Relaxed structures from a DFT study of the reaction O-MoCl4* + NH3 → O-MoCl3(NH2)* + HCl (co-reactant's ligand exchange; following O-H* + MoCl5 → O-MoCl4* + HCl; the grafted Mo is bonded to one O of the surface) on α-cristobalite SiO2(101) with 4.9 single silanols per nm²

They can include metastable forms and reference structures, such as a clean host or a free molecule. Learned potentials proposed many of the starting structures, and made any amorphous part.

A slab (Cl3H17MoNO64Si32, net moment 1 μB), relaxed in r2SCAN+rVV10 with the first 40 atoms held:
118
Lattice="12.8567 0 0 -2.0524 12.6918 0 0 0 25" pbc="T T F"
H 7.08 2.814 6
H 3.353 5.987 6
H -0.375 9.16 6
H 8.755 12.333 6
H 1.73 0.184 6.474
H 10.859 3.357 6.474
H 7.132 6.53 6.474
H 3.405 9.703 6.474
O 5.86 1.102 7.332
O 2.133 4.275 7.332
O 11.262 7.448 7.332
O 7.535 10.621 7.332
Si 6.589 2.542 7.355
Si 2.862 5.715 7.355
Si -0.866 8.888 7.355
Si 8.264 12.061 7.355
Si 2.254 0.294 7.843
O 9.266 0.518 7.774
Si 11.383 3.467 7.843
O 5.539 3.691 7.774
Si 7.656 6.64 7.843
O 1.812 6.864 7.774
Si 3.929 9.813 7.843
O 10.942 10.037 7.774
O 0 2.816 7.898
O 9.129 5.989 7.898
O 5.402 9.162 7.898
O 1.675 12.335 7.898
Si 5.232 0.017 8.345
O 2.383 1.84 8.29
Si 1.505 3.19 8.345
O 11.512 5.013 8.29
Si 10.634 6.363 8.345
O 7.785 8.186 8.29
Si 6.907 9.536 8.345
O 4.058 11.358 8.29
O 7.806 2.577 8.414
O 4.078 5.75 8.414
O 0.351 8.923 8.414
O 9.48 12.096 8.414
Si 1.648 8.064 8.849
Si 10.775 11.239 8.843
Si 9.108 1.718 8.855
O 10.408 2.676 8.863
Si 5.377 4.893 8.856
O 6.68 5.847 8.864
O 2.95 9.022 8.867
O -0.771 12.186 8.867
O 5.258 0.641 9.839
O 1.537 3.837 9.819
O 10.643 7.003 9.827
O 6.952 10.163 9.827
O 1.435 7.489 10.343
O 10.534 10.661 10.329
O 8.947 1.131 10.351
O 5.181 4.331 10.358
O 0.143 2.12 11.223
Si 4.649 0.393 11.309
Si 0.889 3.556 11.264
O 9.256 5.328 11.285
Si 10.02 6.754 11.295
O 5.511 8.501 11.267
Si 6.318 9.906 11.282
O 1.822 11.654 11.28
O -0.152 4.731 11.627
O 5.3 11.115 11.611
O 3.617 1.572 11.688
O 9.002 7.947 11.669
Si 11.08 10.84 11.835
Si 9.451 1.339 11.88
Si 5.699 4.515 11.885
Si 1.963 7.628 11.865
O -0.304 10.168 11.931
O 3.445 7.027 12.018
O 10.927 0.723 12.115
O 7.168 3.88 12.063
O -1.593 12.393 12.238
O 9.559 2.902 12.252
O 5.814 6.07 12.305
O 2.074 9.197 12.292
Si 1.211 10.549 12.27
O 5.816 0.383 12.425
Si 12.478 1.081 12.36
O 2.062 3.582 12.375
Si 8.702 4.266 12.384
O 11.219 6.776 12.38
Si 4.969 7.442 12.373
O 7.476 9.919 12.403
O 8.409 0.554 12.836
Si 3.381 2.746 12.787
O 4.667 3.718 12.847
Si -0.356 5.874 12.762
O 0.95 6.829 12.832
Si 8.807 9.088 12.812
O 10.081 10.085 12.841
Si 5.105 12.226 12.768
O -0.14 1.749 13.828
O 1.283 11.215 13.786
O 8.807 4.888 13.875
O 5.168 8.049 13.864
H 4.981 8.98 14.037
H 0.776 1.75 14.14
O 4.92 11.385 14.145
O 2.987 2.124 14.235
H 9.685 5.088 14.22
O -0.706 5.184 14.19
H -0.38 4.292 14.346
O 8.677 8.477 14.298
H 7.893 7.955 14.496
H 3.627 1.588 14.725
H 4.521 11.826 14.906
Cl -0.183 9.108 15.388
Mo 1.275 10.866 15.574
Cl 4.712 0.076 16.045
N -0.059 11.79 16.547
Cl 2.748 9.591 16.735
H -0.978 11.4 16.709
H 2.142 0.019 16.937

A slab (Cl3H17MoNO64Si32, net moment 1 μB), relaxed in r2SCAN+rVV10 with the first 40 atoms held:
118
Lattice="12.8567 0 0 -2.0524 12.6918 0 0 0 25" pbc="T T F"
H 7.08 2.814 6
H 3.353 5.987 6
H -0.375 9.16 6
H 8.755 12.333 6
H 1.73 0.184 6.474
H 10.859 3.357 6.474
H 7.132 6.53 6.474
H 3.405 9.703 6.474
O 5.86 1.102 7.332
O 2.133 4.275 7.332
O 11.262 7.448 7.332
O 7.535 10.621 7.332
Si 6.589 2.542 7.355
Si 2.862 5.715 7.355
Si -0.866 8.888 7.355
Si 8.264 12.061 7.355
Si 2.254 0.294 7.843
O 9.266 0.518 7.774
Si 11.383 3.467 7.843
O 5.539 3.691 7.774
Si 7.656 6.64 7.843
O 1.812 6.864 7.774
Si 3.929 9.813 7.843
O 10.942 10.037 7.774
O 0 2.816 7.898
O 9.129 5.989 7.898
O 5.402 9.162 7.898
O 1.675 12.335 7.898
Si 5.232 0.017 8.345
O 2.383 1.84 8.29
Si 1.505 3.19 8.345
O 11.512 5.013 8.29
Si 10.634 6.363 8.345
O 7.785 8.186 8.29
Si 6.907 9.536 8.345
O 4.058 11.358 8.29
O 7.806 2.577 8.414
O 4.078 5.75 8.414
O 0.351 8.923 8.414
O 9.48 12.096 8.414
Si 1.649 8.063 8.846
Si 10.775 11.24 8.842
Si 9.106 1.718 8.855
O 10.408 2.675 8.863
Si 5.377 4.892 8.856
O 6.68 5.847 8.864
O 2.95 9.022 8.868
O -0.77 12.185 8.868
O 5.272 0.665 9.827
O 1.537 3.824 9.826
O 10.651 7.002 9.828
O 6.948 10.159 9.831
O 8.934 1.129 10.348
O 1.438 7.477 10.338
O 10.528 10.664 10.328
O 5.181 4.329 10.357
O 0.151 2.112 11.247
O 1.841 11.644 11.197
Si 4.659 0.389 11.29
Si 0.914 3.54 11.283
O 9.293 5.301 11.282
Si 10.04 6.735 11.297
O 5.545 8.476 11.279
Si 6.337 9.889 11.296
O 3.615 1.545 11.696
O -0.114 4.726 11.658
O 9.014 7.918 11.682
O 5.312 11.082 11.655
Si 11.095 10.833 11.827
Si 9.453 1.317 11.874
Si 5.714 4.494 11.88
Si 1.984 7.626 11.851
O -0.285 10.165 11.894
O 7.189 3.866 12.032
O 3.461 7.017 12.004
O 10.93 0.691 12.072
Si 1.237 10.546 12.194
O 9.575 2.877 12.262
O 5.825 6.046 12.316
O 2.103 9.201 12.251
O -1.584 12.38 12.253
O 5.82 0.365 12.41
Si 12.471 1.063 12.367
O 2.093 3.563 12.385
Si 8.719 4.243 12.375
O 11.241 6.768 12.38
Si 4.985 7.42 12.378
O 7.511 9.905 12.403
O 8.415 0.535 12.836
Si 3.405 2.717 12.806
O 4.699 3.682 12.843
Si -0.327 5.881 12.771
O 0.967 6.859 12.842
Si 8.835 9.069 12.814
O 10.124 10.052 12.844
Si 5.103 12.214 12.79
O 1.352 11.262 13.691
O -0.2 1.723 13.84
O 8.806 4.874 13.864
O 5.171 8.021 13.872
H 4.928 8.935 14.063
H 9.681 5.02 14.242
O -0.669 5.235 14.223
O 4.893 11.419 14.186
H 0.656 1.593 14.27
O 3.029 2.108 14.256
O 8.731 8.471 14.31
H -0.276 4.384 14.44
H 7.962 7.936 14.526
H 3.66 1.616 14.798
H 4.404 11.835 14.909
N -0.228 9.535 15.426
Mo 1.043 10.969 15.44
H 0.031 8.559 15.534
H -1.234 9.667 15.46
Cl 2.514 9.426 16.245
Cl -0.679 12.263 16.192
Cl 2.551 12.669 16.234

A slab (Cl3H17MoNO64Si32, net moment 1 μB), relaxed in r2SCAN+rVV10 with the first 40 atoms held:
118
Lattice="12.8567 0 0 -2.0524 12.6918 0 0 0 25" pbc="T T F"
H 7.08 2.814 6
H 3.353 5.987 6
H -0.375 9.16 6
H 8.755 12.333 6
H 1.73 0.184 6.474
H 10.859 3.357 6.474
H 7.132 6.53 6.474
H 3.405 9.703 6.474
O 5.86 1.102 7.332
O 2.133 4.275 7.332
O 11.262 7.448 7.332
O 7.535 10.621 7.332
Si 6.589 2.542 7.355
Si 2.862 5.715 7.355
Si -0.866 8.888 7.355
Si 8.264 12.061 7.355
Si 2.254 0.294 7.843
O 9.266 0.518 7.774
Si 11.383 3.467 7.843
O 5.539 3.691 7.774
Si 7.656 6.64 7.843
O 1.812 6.864 7.774
Si 3.929 9.813 7.843
O 10.942 10.037 7.774
O 0 2.816 7.898
O 9.129 5.989 7.898
O 5.402 9.162 7.898
O 1.675 12.335 7.898
Si 5.232 0.017 8.345
O 2.383 1.84 8.29
Si 1.505 3.19 8.345
O 11.512 5.013 8.29
Si 10.634 6.363 8.345
O 7.785 8.186 8.29
Si 6.907 9.536 8.345
O 4.058 11.358 8.29
O 7.806 2.577 8.414
O 4.078 5.75 8.414
O 0.351 8.923 8.414
O 9.48 12.096 8.414
Si 1.647 8.064 8.838
Si 10.776 11.238 8.844
Si 9.106 1.718 8.853
O 10.408 2.673 8.864
Si 5.379 4.894 8.855
O 6.682 5.848 8.863
O 2.949 9.022 8.868
O -0.771 12.187 8.866
O 5.263 0.615 9.847
O 1.507 3.826 9.834
O 10.668 7.016 9.817
O 6.959 10.173 9.826
O 8.914 1.138 10.345
O 1.429 7.444 10.311
O 10.554 10.641 10.324
O 5.199 4.348 10.366
O 9.314 5.295 11.242
O 5.563 8.484 11.237
Si 4.68 0.424 11.335
O 0.185 2.123 11.309
Si 0.915 3.563 11.314
Si 10.05 6.736 11.277
Si 6.345 9.902 11.29
O 1.787 11.726 11.392
O 3.691 1.646 11.674
O -0.121 4.734 11.724
O 9.002 7.904 11.651
O 5.318 11.095 11.652
Si 1.994 7.637 11.807
Si 11.097 10.819 11.833
Si 9.466 1.314 11.86
Si 5.742 4.547 11.883
O -0.286 10.142 11.949
O 10.938 0.673 12.006
O 3.461 6.992 11.96
O 7.21 3.91 12.053
O 2.149 9.217 12.142
O -1.576 12.371 12.225
O 9.589 2.875 12.255
O 5.857 6.104 12.304
Si 4.968 7.452 12.329
Si 1.234 10.524 12.286
O 5.861 0.405 12.432
Si 12.465 1.041 12.376
O 2.119 3.615 12.391
Si 8.756 4.252 12.354
O 11.241 6.777 12.366
O 7.506 9.892 12.411
O 8.447 0.539 12.84
Si 3.442 2.791 12.793
Si -0.308 5.932 12.796
O 0.975 6.921 12.826
Si 8.833 9.041 12.8
O 10.096 10.052 12.829
Si 5.13 12.225 12.801
O 4.721 3.775 12.871
O 8.9 4.921 13.832
O 5.055 8.217 13.761
O 12.534 1.623 13.88
O 1.317 10.958 13.89
O 3.107 2.137 14.244
H 9.775 4.885 14.237
O 4.883 11.541 14.245
H 0.539 1.738 14.294
O -0.551 5.291 14.268
H 8.363 7.487 14.326
O 8.715 8.38 14.267
H 5.154 10.621 14.34
H 4.339 8.095 14.397
H 3.785 1.606 14.668
H -0.339 5.859 15.016
Mo 0.711 10.278 15.471
Cl 2.412 8.644 15.637
Cl -0.8 8.581 15.713
Cl -0.997 11.794 15.758
N 1.524 11.057 16.993
H 2.384 10.699 17.384
H 1.109 11.831 17.493
